Relaxed structures from a DFT study of vanadium on S's site in free-standing monolayer 2H-WS2

They can include metastable forms and reference structures, such as a clean host or a free molecule. Learned potentials proposed many of the starting structures, and made any amorphous part.

A slab (S71VW36, charge +1, net moment 4 μB), relaxed in r2SCAN+rVV10:
108
Lattice="19.0199 0 0 -9.5099 16.4717 0 0 0 19" pbc="T T F"
S -0.001 1.833 7.573
S 3.207 1.833 7.65
S 6.349 1.841 7.747
S 15.858 1.85 7.699
S -1.599 4.553 7.704
S 1.595 4.604 7.655
S 4.77 4.582 7.737
S -0.007 7.328 7.734
S 3.177 7.323 7.743
S 3.166 12.807 7.749
S 6.342 12.802 7.743
S 9.516 12.801 7.747
S -7.922 15.535 7.668
S -4.742 15.547 7.727
S 7.91 15.535 7.66
S 4.742 15.554 7.728
S 9.515 1.836 7.764
S 12.685 1.839 7.754
S 7.934 4.579 7.766
S 11.099 4.579 7.772
S 14.263 4.578 7.758
S -3.176 7.311 7.761
S 6.348 7.323 7.763
S 9.516 7.321 7.776
S 12.68 7.319 7.777
S -4.762 10.061 7.773
S -1.593 10.064 7.759
S 1.584 10.066 7.752
S 4.759 10.063 7.759
S 7.93 10.063 7.767
S 11.097 10.062 7.774
S -6.355 12.807 7.76
S -3.176 12.806 7.759
S -0.005 12.81 7.756
S -1.582 15.558 7.754
S 1.581 15.559 7.753
W -0.008 0.052 9.148
W 1.565 2.721 9.132
W 3.149 0.018 9.24
W -1.514 2.692 9.225
W 6.332 0.007 9.305
W 9.51 0.002 9.321
W 12.686 0.003 9.308
W 15.87 0.014 9.254
W 7.924 2.747 9.325
W 11.104 2.745 9.329
W 14.29 2.744 9.307
W 4.74 2.751 9.289
W -3.157 5.466 9.311
W -0.002 5.458 9.257
W 3.163 5.472 9.283
W 6.34 5.49 9.321
W 9.514 5.49 9.337
W 12.687 5.486 9.335
W -4.751 8.228 9.336
W -1.585 8.225 9.314
W 1.584 8.225 9.304
W 4.754 8.231 9.32
W 7.927 8.236 9.334
W 11.098 8.235 9.342
W -3.174 10.98 9.328
W -0.002 10.977 9.318
W 3.17 10.979 9.316
W 6.342 10.985 9.321
W 9.51 10.985 9.329
W 12.675 10.986 9.336
W -4.767 13.733 9.312
W -1.59 13.728 9.318
W 1.585 13.727 9.315
W 4.76 13.73 9.301
W 7.934 13.741 9.287
W 11.075 13.75 9.304
S 3.063 1.826 10.811
S 15.943 1.816 10.827
S -1.527 4.487 10.827
S 1.538 4.478 10.793
S -4.79 15.582 10.845
S 4.787 15.571 10.846
S 7.971 15.641 10.795
S -7.974 15.681 10.832
S 6.314 1.834 10.868
S 9.512 1.828 10.888
S 12.708 1.825 10.877
S 4.736 4.569 10.863
S 7.919 4.573 10.892
S 11.102 4.57 10.898
S 14.287 4.56 10.884
S -3.153 7.294 10.883
S 0.004 7.278 10.85
S 3.157 7.293 10.865
S 6.333 7.317 10.889
S 9.509 7.32 10.902
S 12.687 7.315 10.902
S -4.754 10.066 10.895
S -1.582 10.056 10.882
S 1.584 10.054 10.875
S 4.753 10.066 10.882
S 7.922 10.073 10.892
S 11.092 10.074 10.9
S -6.359 12.84 10.878
S -3.181 12.821 10.881
S -0.001 12.811 10.879
S 3.177 12.816 10.872
S 6.352 12.836 10.865
S 9.5 12.836 10.873
S -1.596 15.562 10.877
S 1.594 15.558 10.876
V 0.546 1.525 11.427

A slab (S71VW36, charge +1, net moment 2 μB), relaxed in HSE06:
108
Lattice="18.9535 0 0 -9.4768 16.4142 0 0 0 19" pbc="T T F"
S 0 1.835 7.661
S 3.209 1.805 7.723
S 15.746 1.807 7.725
S -1.593 4.589 7.747
S 1.592 4.594 7.742
S 6.332 1.827 7.811
S 9.477 1.826 7.826
S 12.622 1.827 7.811
S 4.75 4.572 7.813
S 7.903 4.567 7.834
S 11.053 4.568 7.835
S 14.205 4.572 7.816
S -3.172 7.286 7.833
S -0.001 7.308 7.808
S 3.173 7.288 7.83
S 6.325 7.303 7.843
S 9.478 7.305 7.849
S 12.63 7.303 7.845
S -4.747 10.03 7.846
S -1.585 10.026 7.834
S 1.585 10.026 7.833
S 4.748 10.031 7.844
S -6.332 12.769 7.835
S -3.161 12.756 7.83
S 0 12.757 7.829
S 3.161 12.757 7.829
S 6.332 12.769 7.834
S 9.477 12.771 7.838
S -7.926 15.507 7.782
S -4.727 15.486 7.802
S -1.575 15.495 7.82
S 1.575 15.496 7.819
S 4.726 15.486 7.8
S 7.926 15.507 7.781
S 7.902 10.037 7.85
S 11.053 10.037 7.851
W 1.588 2.708 9.21
W 17.368 2.703 9.216
W 3.146 0.014 9.322
W 15.807 0.014 9.322
W -0.002 0.108 9.3
W 0 5.45 9.32
W 6.316 0.001 9.367
W 12.637 0.001 9.367
W 4.731 2.736 9.351
W 7.897 2.736 9.384
W 11.057 2.736 9.385
W 14.222 2.735 9.352
W 3.158 5.445 9.366
W 15.798 5.444 9.37
W 6.319 5.471 9.392
W 9.477 5.475 9.4
W 12.636 5.471 9.394
W -1.581 8.192 9.384
W 1.581 8.193 9.382
W 4.74 8.203 9.4
W 7.899 8.213 9.409
W 11.056 8.212 9.41
W 14.214 8.202 9.403
W -3.161 10.939 9.396
W 0 10.934 9.39
W 3.162 10.939 9.394
W -6.323 10.953 9.405
W 6.324 10.953 9.404
W 9.477 10.956 9.408
W -7.91 13.708 9.385
W -4.744 13.681 9.381
W -1.581 13.675 9.384
W 1.581 13.675 9.383
W 4.744 13.681 9.379
W 7.91 13.708 9.384
W 0 16.413 9.38
S 3.089 1.819 10.868
S 6.299 1.822 10.926
S 9.477 1.82 10.941
S 12.654 1.821 10.926
S 15.862 1.816 10.869
S -1.516 4.464 10.907
S 1.521 4.469 10.903
S 4.731 4.54 10.93
S 14.223 4.539 10.932
S -3.15 7.265 10.942
S 0.001 7.256 10.917
S 3.151 7.265 10.939
S -1.578 10.017 10.948
S 1.579 10.017 10.946
S -6.328 12.797 10.948
S -3.163 12.772 10.945
S 0 12.764 10.943
S 3.164 12.772 10.943
S 6.328 12.796 10.947
S -4.762 15.522 10.911
S -1.586 15.505 10.935
S 1.586 15.504 10.935
S 4.761 15.521 10.91
S -7.932 15.605 10.892
S 7.929 15.604 10.892
S 7.894 4.554 10.951
S 11.059 4.553 10.952
S 6.315 7.29 10.96
S 9.477 7.295 10.966
S 12.638 7.29 10.962
S -4.739 10.033 10.959
S 4.739 10.033 10.957
S 7.897 10.042 10.967
S 11.056 10.042 10.968
S 9.477 12.799 10.954
V 0.015 2.484 11.339

A slab (S71VW36, charge +1), relaxed in HSE06:
108
Lattice="18.9535 0 0 -9.4768 16.4142 0 0 0 19" pbc="T T F"
S -0.004 1.821 7.785
S 3.137 1.845 7.95
S 15.739 1.803 7.875
S 1.587 4.53 7.95
S -1.575 4.634 7.857
S -7.83 15.469 7.857
S 7.851 15.464 7.874
S 6.308 1.835 7.995
S 9.47 1.831 8.005
S 12.627 1.835 7.987
S 4.735 4.557 7.998
S 7.888 4.559 8.01
S 11.044 4.559 7.998
S 14.198 4.561 7.959
S -3.166 7.309 7.962
S 0.013 7.321 7.956
S 3.164 7.28 7.995
S 6.313 7.287 8.01
S 9.467 7.29 8.004
S 12.627 7.295 7.986
S -4.738 10.031 7.979
S -1.574 10.041 7.977
S 1.59 10.035 7.991
S 4.741 10.021 8.005
S 7.891 10.02 7.998
S 11.052 10.023 7.986
S -6.309 12.753 7.962
S -3.147 12.766 7.977
S 0.008 12.771 7.991
S 3.162 12.762 7.995
S 6.323 12.753 7.986
S 9.47 12.751 7.959
S -4.709 15.5 7.956
S -1.57 15.509 7.991
S 1.577 15.507 7.995
S 4.715 15.489 7.968
W -1.58 2.743 9.327
W -9.471 16.41 9.327
W 3.155 0.009 9.474
W 6.315 0.003 9.54
W 12.644 0.007 9.543
W 15.807 0.007 9.471
W 1.469 2.671 9.479
W 4.705 2.733 9.544
W 14.241 2.743 9.513
W 3.14 5.443 9.544
W -3.153 5.462 9.492
W 0.006 5.463 9.475
W 12.637 5.47 9.542
W -4.737 8.206 9.536
W -1.577 8.205 9.522
W 1.581 8.202 9.54
W -6.319 10.944 9.536
W -3.158 10.943 9.537
W 0.004 10.943 9.545
W 9.477 10.945 9.542
W -7.902 13.688 9.492
W -4.739 13.681 9.522
W -1.577 13.681 9.545
W 4.749 13.682 9.543
W 7.917 13.697 9.513
W 9.479 0.004 9.557
W 7.885 2.736 9.565
W 11.058 2.739 9.559
W 6.307 5.465 9.568
W 9.472 5.47 9.565
W 4.733 8.197 9.565
W 7.894 8.204 9.565
W 11.054 8.205 9.552
W 3.164 10.942 9.557
W 6.322 10.943 9.559
W 1.586 13.682 9.553
S -1.534 4.487 10.994
S -7.937 15.578 10.994
S 3.057 1.8 11.058
S 6.285 1.819 11.108
S 9.476 1.825 11.119
S 12.67 1.834 11.095
S 15.907 1.811 11.057
S 1.508 4.483 11.058
S 4.709 4.543 11.114
S 7.89 4.556 11.126
S 11.066 4.561 11.115
S 14.242 4.56 11.076
S -3.147 7.272 11.074
S -0.006 7.268 11.068
S 3.138 7.269 11.108
S 6.311 7.29 11.126
S 9.479 7.296 11.121
S 12.644 7.294 11.102
S -4.737 10.031 11.095
S -1.581 10.022 11.093
S 1.577 10.024 11.106
S 4.739 10.029 11.119
S 7.904 10.038 11.115
S 11.059 10.038 11.102
S -6.332 12.788 11.074
S -3.167 12.77 11.093
S 0.001 12.767 11.106
S 3.171 12.773 11.11
S 6.344 12.791 11.095
S 9.491 12.789 11.076
S -4.765 15.51 11.068
S -1.587 15.504 11.106
S 1.591 15.509 11.11
S 4.771 15.521 11.076
S 7.943 15.605 11.057
V -0.576 1.491 11.215

A slab (S71VW36, charge +1, net moment 4 μB), relaxed in HSE06:
108
Lattice="18.9535 0 0 -9.4768 16.4142 0 0 0 19" pbc="T T F"
S -0.001 1.826 7.566
S 3.19 1.831 7.639
S 1.59 4.583 7.64
S -7.897 15.481 7.649
S 7.886 15.482 7.643
S 6.323 1.835 7.726
S 9.481 1.831 7.741
S 12.641 1.834 7.732
S 15.805 1.846 7.681
S -1.593 4.536 7.684
S 4.752 4.564 7.717
S 7.906 4.563 7.743
S 11.061 4.562 7.748
S 14.214 4.561 7.736
S -3.165 7.284 7.736
S -0.006 7.302 7.709
S 3.166 7.297 7.718
S 6.326 7.296 7.738
S -4.744 10.026 7.746
S -1.587 10.03 7.732
S 1.578 10.032 7.725
S 4.742 10.028 7.732
S 7.902 10.027 7.74
S 11.058 10.026 7.747
S -6.332 12.762 7.734
S -3.164 12.762 7.733
S -0.004 12.767 7.73
S 3.156 12.764 7.723
S 6.32 12.758 7.718
S 9.483 12.757 7.723
S -4.728 15.495 7.706
S -1.578 15.506 7.73
S 1.576 15.506 7.728
S 4.727 15.501 7.704
S 9.483 7.294 7.75
S 12.636 7.293 7.751
W -0.007 0.046 9.132
W 1.556 2.715 9.123
W 3.136 0.017 9.218
W 15.815 0.014 9.228
W -1.509 2.687 9.204
W -0.002 5.442 9.231
W 6.309 0.007 9.278
W 9.477 0.002 9.292
W 12.642 0.003 9.279
W 4.721 2.742 9.267
W 7.895 2.738 9.298
W 11.065 2.736 9.301
W 14.24 2.735 9.282
W -3.146 5.448 9.284
W 3.154 5.456 9.258
W 6.318 5.471 9.294
W 9.48 5.471 9.308
W 12.643 5.468 9.306
W -4.734 8.2 9.305
W -1.579 8.197 9.284
W 1.579 8.198 9.274
W 4.737 8.203 9.29
W 7.899 8.207 9.303
W 11.059 8.207 9.311
W -6.322 10.947 9.304
W -3.162 10.942 9.296
W -0.002 10.94 9.286
W 3.159 10.941 9.285
W 6.32 10.946 9.29
W 9.477 10.946 9.299
W -4.75 13.684 9.282
W -1.585 13.681 9.288
W 1.58 13.68 9.284
W 4.744 13.682 9.272
W 7.906 13.691 9.261
W 11.038 13.699 9.277
S 3.058 1.818 10.787
S 6.294 1.827 10.838
S 12.662 1.819 10.845
S 15.884 1.809 10.798
S -1.522 4.48 10.799
S 1.536 4.476 10.767
S 4.721 4.556 10.834
S -3.142 7.272 10.849
S 0.004 7.258 10.817
S 3.147 7.272 10.832
S -1.577 10.022 10.846
S 1.579 10.02 10.839
S 4.736 10.031 10.846
S -6.334 12.792 10.845
S -3.168 12.775 10.846
S -0.001 12.767 10.843
S 3.166 12.772 10.838
S 6.328 12.788 10.832
S 9.467 12.787 10.84
S -4.773 15.525 10.814
S -1.59 15.507 10.843
S 1.588 15.504 10.843
S 4.769 15.516 10.814
S -7.945 15.613 10.799
S 7.938 15.579 10.768
S 9.478 1.822 10.855
S 14.236 4.546 10.853
S 7.892 4.557 10.86
S 11.063 4.554 10.865
S 6.312 7.294 10.855
S 9.476 7.295 10.867
S 12.643 7.291 10.867
S -4.737 10.031 10.86
S 7.894 10.038 10.857
S 11.054 10.038 10.865
V 0.513 1.539 11.434

A slab (S71VW36, net moment 1 μB), relaxed in HSE06:
108
Lattice="18.9535 0 0 -9.4768 16.4142 0 0 0 19" pbc="T T F"
S 0.001 1.824 7.719
S 15.74 1.807 7.797
S -1.578 4.62 7.802
S -7.844 15.473 7.8
S 7.855 15.463 7.796
S 3.165 1.83 7.856
S 6.316 1.832 7.919
S 9.473 1.829 7.932
S 12.627 1.834 7.911
S 1.588 4.562 7.856
S 4.74 4.561 7.919
S 7.894 4.56 7.937
S 11.048 4.56 7.93
S 14.202 4.561 7.894
S -3.166 7.306 7.896
S 0.008 7.321 7.885
S 3.165 7.289 7.919
S 6.317 7.291 7.937
S 9.471 7.292 7.936
S 12.629 7.295 7.922
S -4.74 10.03 7.915
S -1.578 10.039 7.91
S 1.586 10.035 7.918
S 4.741 10.024 7.931
S 7.894 10.023 7.929
S 11.053 10.025 7.922
S -6.312 12.754 7.896
S -3.151 12.764 7.91
S 0.003 12.769 7.919
S 3.157 12.759 7.917
S 6.322 12.754 7.91
S 9.472 12.754 7.892
S -4.712 15.497 7.885
S -1.572 15.506 7.918
S 1.572 15.504 7.918
S 4.708 15.485 7.879
W 18.943 0.011 9.265
W 17.38 2.721 9.267
W 3.155 0.008 9.401
W 15.802 0.004 9.379
W 1.51 2.695 9.37
W 14.241 2.735 9.44
W -3.15 5.461 9.427
W 0.005 5.464 9.401
W -7.903 13.691 9.426
W 7.909 13.701 9.438
W 6.315 0.001 9.466
W 9.477 0.002 9.483
W 12.64 0.004 9.461
W 4.712 2.733 9.461
W 7.889 2.735 9.49
W 11.061 2.736 9.486
W 3.143 5.45 9.462
W 6.31 5.466 9.492
W 9.475 5.47 9.495
W 12.64 5.468 9.475
W -4.736 8.204 9.472
W -1.578 8.205 9.455
W 1.58 8.204 9.467
W 4.734 8.2 9.49
W 7.895 8.206 9.495
W 11.056 8.206 9.486
W -6.319 10.946 9.471
W -3.158 10.943 9.471
W 0.002 10.943 9.474
W 3.161 10.942 9.482
W 6.32 10.946 9.485
W 9.476 10.948 9.474
W -4.74 13.681 9.454
W -1.579 13.68 9.474
W 1.583 13.68 9.477
W 4.744 13.68 9.461
S -1.532 4.478 10.927
S -7.946 15.584 10.926
S 3.059 1.807 10.976
S 6.286 1.819 11.031
S 9.478 1.823 11.044
S 12.672 1.826 11.019
S 15.92 1.806 10.957
S 1.515 4.482 10.976
S 4.71 4.543 11.032
S 14.245 4.55 11.006
S 11.067 4.557 11.045
S -3.145 7.27 11.009
S -0.004 7.266 10.996
S 3.14 7.27 11.031
S 12.645 7.292 11.036
S -4.737 10.032 11.029
S -1.58 10.022 11.025
S 1.577 10.024 11.033
S 4.738 10.032 11.044
S 7.901 10.041 11.044
S 11.058 10.041 11.035
S -6.334 12.792 11.008
S -3.167 12.771 11.025
S 0.001 12.767 11.033
S 3.169 12.775 11.032
S 6.338 12.796 11.018
S 9.484 12.797 11.005
S -4.767 15.513 10.996
S -1.587 15.504 11.033
S 1.592 15.507 11.032
S 4.772 15.521 10.989
S 7.945 15.62 10.957
S 7.89 4.555 11.052
S 6.31 7.291 11.052
S 9.479 7.296 11.051
V -0.335 1.625 11.281

A slab (S71VW36, net moment 3 μB), relaxed in HSE06:
108
Lattice="18.9535 0 0 -9.4768 16.4142 0 0 0 19" pbc="T T F"
S -0.008 1.821 7.657
S 15.764 1.825 7.729
S -1.59 4.612 7.714
S -7.841 15.459 7.702
S 7.869 15.478 7.723
S 3.146 1.839 7.768
S 6.31 1.832 7.821
S 9.471 1.83 7.832
S 12.628 1.833 7.812
S 1.585 4.539 7.771
S 4.732 4.557 7.828
S 7.887 4.56 7.839
S 11.044 4.561 7.829
S 14.198 4.566 7.796
S -3.167 7.308 7.796
S 0.008 7.316 7.789
S 3.162 7.282 7.826
S 6.312 7.289 7.841
S 9.466 7.291 7.836
S 12.626 7.296 7.819
S -4.737 10.028 7.811
S -1.573 10.039 7.808
S 1.59 10.034 7.821
S 4.742 10.024 7.836
S 7.891 10.022 7.832
S 11.051 10.023 7.819
S -6.306 12.747 7.792
S -3.145 12.763 7.805
S 0.01 12.77 7.819
S 3.166 12.765 7.824
S 6.327 12.761 7.819
S 9.47 12.751 7.796
S -4.71 15.496 7.783
S -1.569 15.506 7.817
S 1.58 15.506 7.821
S 4.727 15.498 7.795
W -1.555 2.765 9.211
W -9.436 16.411 9.186
W 15.814 0.02 9.302
W 1.489 2.686 9.293
W 14.231 2.743 9.346
W -3.156 5.469 9.335
W -0.011 5.46 9.311
W -7.893 13.678 9.328
W 7.917 13.699 9.349
W -6.326 16.409 9.303
W 6.316 0 9.366
W 9.479 0.002 9.383
W 12.645 0.008 9.368
W 4.707 2.729 9.369
W 7.885 2.734 9.391
W 11.058 2.737 9.385
W 3.136 5.445 9.373
W 6.304 5.464 9.397
W 9.47 5.469 9.395
W 12.635 5.472 9.375
W -4.738 8.206 9.369
W -1.579 8.207 9.355
W 1.578 8.202 9.371
W 4.731 8.198 9.395
W 7.892 8.204 9.397
W 11.053 8.206 9.385
W -6.316 10.941 9.367
W -3.156 10.943 9.367
W 0.004 10.943 9.374
W 3.163 10.944 9.386
W 6.322 10.947 9.39
W 9.477 10.944 9.376
W -4.735 13.676 9.35
W -1.575 13.68 9.372
W 1.587 13.682 9.38
W 4.751 13.687 9.371
S -7.922 15.555 10.841
S 3.055 1.796 10.878
S 6.286 1.815 10.934
S 9.476 1.823 10.944
S 12.666 1.83 10.925
S 15.906 1.842 10.859
S -1.546 4.506 10.857
S 1.501 4.48 10.886
S 4.707 4.539 10.941
S 11.063 4.559 10.944
S 14.235 4.558 10.911
S -3.149 7.279 10.911
S -0.008 7.268 10.901
S 3.137 7.27 10.937
S 12.642 7.295 10.935
S -4.735 10.032 10.926
S -1.579 10.024 10.924
S 1.577 10.025 10.935
S 4.738 10.032 10.948
S 7.902 10.039 10.946
S 11.06 10.038 10.934
S -6.323 12.782 10.907
S -3.163 12.769 10.921
S 0.003 12.767 10.933
S 3.173 12.777 10.937
S 6.343 12.796 10.927
S 9.49 12.789 10.91
S -4.763 15.508 10.895
S -1.585 15.502 10.932
S 1.593 15.509 10.935
S 4.778 15.53 10.901
S 7.965 15.615 10.867
S 7.887 4.553 10.953
S 6.308 7.289 10.955
S 9.477 7.295 10.951
V -0.331 1.533 11.343

A slab (S71VW36, net moment 5 μB), relaxed in HSE06:
108
Lattice="18.9535 0 0 -9.4768 16.4142 0 0 0 19" pbc="T T F"
S 0 1.824 7.608
S 3.179 1.824 7.665
S 6.322 1.829 7.732
S 9.476 1.827 7.744
S 12.632 1.829 7.73
S 15.775 1.824 7.664
S -1.589 4.576 7.665
S 1.59 4.577 7.665
S 4.745 4.563 7.729
S 7.899 4.561 7.748
S 11.054 4.561 7.747
S 14.208 4.563 7.727
S -3.165 7.296 7.731
S 0 7.309 7.714
S 3.165 7.296 7.732
S 6.32 7.296 7.748
S 12.633 7.296 7.747
S -4.742 10.029 7.745
S -1.582 10.034 7.736
S 1.582 10.034 7.736
S 4.742 10.029 7.745
S 7.898 10.028 7.748
S 11.056 10.028 7.748
S -6.32 12.76 7.732
S -3.158 12.763 7.736
S 0 12.767 7.738
S 3.158 12.763 7.735
S 6.32 12.76 7.731
S 9.477 12.759 7.729
S -7.887 15.485 7.666
S -4.727 15.495 7.715
S -1.576 15.503 7.736
S 1.576 15.503 7.735
S 4.727 15.496 7.714
S 7.888 15.485 7.665
S 9.477 7.295 7.753
W 0 0.028 9.172
W 3.143 0.009 9.238
W 15.811 0.009 9.237
W -1.555 2.721 9.172
W 1.555 2.722 9.172
W 0 5.453 9.237
W 6.313 0.002 9.286
W 9.477 0 9.297
W 12.64 0.002 9.284
W 4.723 2.734 9.274
W 7.893 2.735 9.302
W 11.061 2.735 9.301
W 14.23 2.734 9.272
W -3.15 5.459 9.272
W 3.15 5.459 9.274
W 6.314 5.469 9.301
W 9.477 5.47 9.309
W 12.639 5.469 9.3
W -4.736 8.203 9.301
W -1.579 8.202 9.284
W 1.579 8.202 9.285
W 4.736 8.203 9.302
W 7.897 8.207 9.31
W 11.057 8.207 9.309
W -6.319 10.947 9.302
W -3.159 10.942 9.298
W 0 10.941 9.294
W 3.16 10.942 9.297
W 6.32 10.947 9.301
W 9.477 10.947 9.301
W -7.904 13.692 9.274
W -4.743 13.681 9.286
W -1.581 13.679 9.295
W 1.581 13.679 9.294
W 4.743 13.681 9.284
W 7.904 13.692 9.273
S 3.074 1.819 10.793
S 6.294 1.823 10.846
S 12.66 1.822 10.844
S 15.879 1.82 10.792
S -1.534 4.488 10.792
S 1.533 4.488 10.793
S 4.719 4.549 10.842
S 14.234 4.548 10.841
S -3.146 7.275 10.844
S 0 7.264 10.823
S 3.146 7.275 10.845
S -1.578 10.023 10.85
S -6.329 12.787 10.846
S 3.165 12.772 10.85
S 6.329 12.788 10.845
S 9.476 12.788 10.842
S -4.765 15.518 10.824
S 1.588 15.505 10.85
S 4.765 15.518 10.822
S -7.936 15.578 10.793
S 7.936 15.577 10.792
S 9.477 1.822 10.858
S 7.891 4.556 10.863
S 11.063 4.556 10.862
S 6.312 7.292 10.863
S 9.477 7.295 10.868
S 12.642 7.291 10.862
S -4.737 10.031 10.858
S 1.578 10.023 10.85
S 4.737 10.032 10.858
S 7.897 10.038 10.863
S 11.056 10.038 10.863
S -3.165 12.772 10.85
S 0 12.767 10.852
S -1.587 15.505 10.85
V 0.004 1.823 11.392

A slab (S71VW36, charge -1, net moment 2 μB), relaxed in r2SCAN+rVV10:
108
Lattice="19.0199 0 0 -9.5099 16.4717 0 0 0 19" pbc="T T F"
S 0.008 1.824 7.742
S 3.201 1.814 7.82
S 15.808 1.802 7.804
S -1.583 4.628 7.802
S 1.597 4.623 7.806
S -7.896 15.534 7.818
S 7.89 15.521 7.806
S 6.347 1.831 7.901
S 9.51 1.831 7.919
S 12.673 1.831 7.899
S 4.765 4.578 7.889
S 7.931 4.573 7.919
S 11.097 4.573 7.92
S 14.264 4.574 7.89
S -3.176 7.328 7.896
S 3.18 7.332 7.891
S 6.345 7.32 7.915
S 9.514 7.317 7.925
S 12.682 7.318 7.919
S 0.003 7.359 7.867
S -4.756 10.065 7.917
S -1.589 10.078 7.905
S 1.586 10.078 7.902
S 4.756 10.064 7.911
S 7.926 10.059 7.914
S 11.099 10.06 7.917
S -6.336 12.803 7.898
S -3.168 12.809 7.91
S -0.004 12.814 7.911
S 3.16 12.805 7.903
S 6.335 12.796 7.891
S 9.512 12.798 7.886
S -4.74 15.548 7.885
S 4.725 15.536 7.868
S -1.582 15.556 7.911
S 1.574 15.555 7.907
W 18.998 0.009 9.316
W -1.558 2.733 9.293
W 1.562 2.759 9.317
W 3.155 0.006 9.402
W 4.735 2.742 9.436
W 14.29 2.734 9.434
W -3.15 5.477 9.432
W 0.011 5.496 9.384
W 3.161 5.485 9.43
W -7.931 13.741 9.433
W 7.926 13.735 9.429
W 6.344 16.457 9.385
W 6.335 0.001 9.463
W 9.509 -0.001 9.477
W 7.92 2.742 9.479
W 11.103 2.741 9.478
W 6.337 5.487 9.471
W 9.513 5.486 9.485
W 12.692 5.483 9.474
W -4.748 8.232 9.476
W -1.582 8.238 9.453
W 1.586 8.239 9.451
W 4.753 8.234 9.471
W 7.926 8.234 9.482
W 11.099 8.233 9.484
W -6.34 10.985 9.476
W -3.17 10.983 9.475
W -0.001 10.983 9.47
W 3.169 10.981 9.47
W 6.34 10.982 9.471
W 9.511 10.983 9.469
W -4.759 13.729 9.461
W -1.587 13.728 9.475
W 1.584 13.726 9.471
W 4.753 13.723 9.451
W 3.172 16.468 9.455
S 15.967 1.809 10.943
S -1.512 4.491 10.941
S 3.062 1.837 10.955
S 6.307 1.831 11.023
S 9.511 1.828 11.04
S 12.716 1.825 11.019
S 1.534 4.506 10.953
S 4.728 4.563 11.008
S 7.917 4.571 11.041
S 11.109 4.569 11.041
S 14.302 4.555 11.009
S -3.149 7.294 11.016
S 0.004 7.295 10.99
S 3.156 7.3 11.015
S 6.333 7.315 11.037
S 9.512 7.319 11.046
S 12.692 7.312 11.04
S -4.753 10.066 11.038
S -1.583 10.058 11.03
S 1.584 10.059 11.028
S 4.754 10.066 11.034
S 7.926 10.073 11.037
S 11.095 10.073 11.039
S -6.358 12.837 11.02
S -3.179 12.817 11.034
S 0 12.811 11.035
S 3.176 12.815 11.028
S 6.352 12.833 11.014
S 9.508 12.838 11.006
S -7.985 15.639 10.953
S -4.789 15.574 11.001
S -1.595 15.56 11.035
S 1.594 15.558 11.032
S 4.781 15.565 10.992
S 7.963 15.633 10.953
V -0.099 1.888 11.258

A slab (S71VW36, charge -1, net moment 4 μB), relaxed in r2SCAN+rVV10:
108
Lattice="19.0199 0 0 -9.5099 16.4717 0 0 0 19" pbc="T T F"
S 0 1.832 7.669
S 3.234 1.805 7.699
S 15.82 1.821 7.742
S 1.593 4.643 7.701
S 7.901 15.538 7.743
S 6.359 1.832 7.802
S 9.514 1.831 7.826
S 12.672 1.832 7.814
S -1.593 4.574 7.752
S 4.772 4.587 7.787
S 7.936 4.579 7.826
S 11.098 4.578 7.833
S 14.262 4.578 7.815
S -3.176 7.318 7.82
S -0.006 7.341 7.791
S 3.18 7.338 7.803
S 6.347 7.33 7.826
S 9.515 7.325 7.84
S 12.68 7.323 7.839
S -4.76 10.065 7.838
S -1.592 10.069 7.825
S 1.582 10.072 7.818
S 4.757 10.07 7.827
S 7.927 10.069 7.834
S 11.095 10.068 7.839
S -6.346 12.81 7.82
S -3.171 12.805 7.824
S -0.005 12.809 7.824
S 3.161 12.805 7.819
S 6.337 12.806 7.815
S 9.509 12.811 7.816
S -4.74 15.542 7.789
S 4.727 15.542 7.789
S -7.931 15.552 7.751
S -1.581 15.552 7.817
S 1.575 15.553 7.818
W 1.614 2.76 9.174
W 3.16 0.018 9.304
W 15.845 -0.001 9.319
W 18.972 0.054 9.266
W 4.749 2.744 9.333
W 17.454 2.679 9.266
W 0.008 5.473 9.306
W 3.165 5.486 9.333
W 6.336 0.001 9.365
W 7.924 2.745 9.383
W 11.099 2.743 9.389
W 14.279 2.736 9.359
W -3.154 5.471 9.359
W 6.34 5.492 9.376
W 9.513 5.491 9.397
W 12.687 5.486 9.392
W -4.749 8.231 9.397
W -1.585 8.23 9.375
W 1.583 8.233 9.366
W 4.753 8.237 9.384
W 7.925 8.241 9.398
W 11.098 8.239 9.404
W -6.343 10.991 9.397
W -3.171 10.981 9.393
W -0.003 10.979 9.386
W 3.166 10.98 9.386
W 6.339 10.988 9.39
W 9.509 10.992 9.393
W -4.761 13.731 9.374
W -1.589 13.726 9.386
W 1.581 13.725 9.384
W 4.75 13.727 9.371
W 7.923 13.746 9.36
W -7.934 13.753 9.36
W -0.003 16.47 9.385
W 3.166 16.469 9.37
S 3.067 1.842 10.847
S 1.543 4.478 10.846
S 6.31 1.832 10.924
S 9.508 1.828 10.948
S 12.703 1.825 10.936
S 15.93 1.808 10.887
S -1.522 4.466 10.873
S 4.733 4.564 10.909
S 7.916 4.572 10.948
S 14.293 4.557 10.933
S -3.15 7.291 10.941
S 0.003 7.28 10.908
S 3.156 7.294 10.925
S 6.332 7.316 10.948
S -1.584 10.055 10.948
S 1.582 10.053 10.943
S 4.751 10.067 10.949
S -6.357 12.846 10.941
S -3.179 12.82 10.948
S -0.003 12.81 10.948
S 3.171 12.814 10.943
S 6.346 12.837 10.937
S 9.508 12.848 10.934
S -4.788 15.582 10.907
S -1.598 15.561 10.942
S 1.587 15.557 10.943
S 4.77 15.566 10.915
S 7.945 15.641 10.887
S -7.987 15.671 10.872
S 11.103 4.57 10.956
S 9.509 7.322 10.962
S 12.688 7.315 10.96
S -4.755 10.068 10.958
S 7.923 10.078 10.957
S 11.093 10.079 10.96
V 0.222 1.951 11.331
